Relaxed crystal structures

TiRh3H (Pm-3m), relaxed in r2SCAN+rVV10:
{"group": "Pm-3m", "cell": {"a": 3.862}, "sites": [["Ti", "1a", 0, 0, 0], ["Rh", "3c", 0, 0.5, 0.5], ["H", "1b", 0.5, 0.5, 0.5]]}

TiPd (P4/mmm), relaxed in r2SCAN+rVV10:
{"group": "P4/mmm", "cell": {"a": 2.82, "c": 3.841}, "sites": [["Ti", "1a", 0, 0, 0], ["Pd", "1d", 0.5, 0.5, 0.5]]}

TiPd (P4/mmm), no spin, relaxed in r2SCAN+rVV10:
{"group": "P4/mmm", "cell": {"a": 2.807, "c": 3.842}, "sites": [["Ti", "1a", 0, 0, 0], ["Pd", "1d", 0.5, 0.5, 0.5]]}

Sc3TiAs4 (Pm-3m), relaxed in r2SCAN+rVV10:
{"group": "Pm-3m", "cell": {"a": 5.376}, "sites": [["Ti", "1a", 0, 0, 0], ["Sc", "3c", 0, 0.5, 0.5], ["As", "3d", 0.5, 0, 0], ["As", "1b", 0.5, 0.5, 0.5]]}

Zr3TiAs4 (Pm-3m), relaxed in r2SCAN+rVV10:
{"group": "Pm-3m", "cell": {"a": 5.388}, "sites": [["Ti", "1a", 0, 0, 0], ["Zr", "3c", 0, 0.5, 0.5], ["As", "3d", 0.5, 0, 0], ["As", "1b", 0.5, 0.5, 0.5]]}

ZrAs (Fm-3m), relaxed in r2SCAN+rVV10:
{"group": "Fm-3m", "cell": {"a": 5.443}, "sites": [["Zr", "4a", 0, 0, 0], ["As", "4b", 0.5, 0.5, 0.5]]}

Sc3TiGeAs3 (Pm-3m), relaxed in r2SCAN+rVV10:
{"group": "Pm-3m", "cell": {"a": 5.384}, "sites": [["Ti", "1a", 0, 0, 0], ["Sc", "3c", 0, 0.5, 0.5], ["As", "3d", 0.5, 0, 0], ["Ge", "1b", 0.5, 0.5, 0.5]]}

Ti3SnH (Pm-3m), relaxed in r2SCAN+rVV10:
{"group": "Pm-3m", "cell": {"a": 4.154}, "sites": [["Sn", "1a", 0, 0, 0], ["Ti", "3c", 0, 0.5, 0.5], ["H", "1b", 0.5, 0.5, 0.5]]}

Ti3SnB (Pm-3m), relaxed in r2SCAN+rVV10:
{"group": "Pm-3m", "cell": {"a": 4.293}, "sites": [["Sn", "1a", 0, 0, 0], ["Ti", "3c", 0, 0.5, 0.5], ["B", "1b", 0.5, 0.5, 0.5]]}

TiRu (Pm-3m), relaxed in r2SCAN+rVV10:
{"group": "Pm-3m", "cell": {"a": 3.058}, "sites": [["Ti", "1a", 0, 0, 0], ["Ru", "1b", 0.5, 0.5, 0.5]]}
